Relaxed structures: In0.6875Al0.0625Ga0.25As/In0.5Al0.375Ga0.125As on InP(001)

Each layer is strained to the substrate's lattice, and an alloy is one quasirandom cell.

A superlattice of the two layers (Al9As48Ga8In31), relaxed in r2SCAN:
96
Lattice="8.3226 0 0 0 8.3226 0 0 0 35.606" pbc="T T T"
Ga 8.311 4.181 0.749
Al 4.171 4.181 0.762
In 4.173 8.292 0.816
In 8.312 8.295 0.766
As 2.079 4.201 2.092
As 6.243 4.166 2.106
As 2.066 8.289 2.341
As 6.258 8.313 2.358
In 2.077 2.162 3.742
In 6.248 2.162 3.778
In 2.076 6.159 3.841
In 6.249 6.155 3.8
As 0.009 2.187 5.333
As 4.155 2.186 5.325
As 4.186 6.134 5.39
As 8.301 6.133 5.399
In 4.185 0.024 6.81
In 8.302 0.024 6.812
Ga 4.179 4.134 6.795
Ga 8.308 4.133 6.8
As 2.082 4.152 8.103
As 6.245 4.068 8.191
As 2.082 8.317 8.33
As 6.244 0.104 8.418
In 2.08 2.151 9.768
Ga 6.246 2.159 9.761
In 2.079 6.158 9.767
In 6.245 6.175 9.764
As 4.262 2.205 11.218
As 8.227 2.19 11.232
As 0.001 6.141 11.334
As 4.162 6.13 11.321
In 4.179 0.034 12.692
In 8.304 0.032 12.74
Al 4.18 4.139 12.718
Ga 8.304 4.138 12.725
As 2.086 4.115 14.053
As 6.237 4.153 14.084
As 2.103 0.031 14.256
As 6.219 0.007 14.288
In 2.1 6.174 15.685
In 6.224 6.177 15.735
In 2.103 2.14 15.781
In 6.223 2.145 15.754
As 0.013 6.217 17.237
As 8.309 2.101 17.295
As 4.149 6.13 17.315
As 4.18 2.192 17.376
Ga 4.174 4.185 18.797
In 8.305 4.18 18.844
In 4.176 8.301 18.793
In 8.302 8.298 18.798
As 2.197 4.167 20.23
As 2.079 0.004 20.329
As 6.12 4.259 20.301
As 6.238 8.225 20.402
In 2.126 2.119 21.835
In 6.198 2.113 21.816
In 2.123 6.213 21.836
Al 6.2 6.21 21.794
As 8.207 6.133 23.208
As 8.318 2.187 23.33
As 4.284 6.243 23.334
As 4.168 2.078 23.458
Al 4.191 4.194 24.72
Ga 8.279 4.198 24.712
Al 4.195 8.289 24.728
In 8.279 8.286 24.719
As 2.077 4.273 26.01
As 6.233 4.166 26.127
As 2.185 8.214 26.113
As 6.124 0.002 26.232
In 2.117 2.114 27.515
Al 6.212 2.113 27.522
Al 2.11 6.212 27.507
Al 6.214 6.216 27.514
As 0 6.252 28.779
As 8.216 2.067 28.898
As 4.165 6.139 28.899
As 4.277 2.182 29.018
Ga 4.202 4.201 30.411
In 8.285 4.198 30.385
In 4.201 8.284 30.429
In 8.28 8.279 30.428
As 2.175 4.168 31.776
As 2.078 0.001 31.93
As 6.151 4.279 31.91
As 6.241 8.207 32.064
In 2.104 2.138 33.407
In 6.222 2.13 33.419
In 2.101 6.191 33.414
Al 6.221 6.19 33.449
As 4.253 6.147 34.91
As 8.234 6.132 34.866
As 0.007 2.18 34.954
As 4.157 2.165 35.003
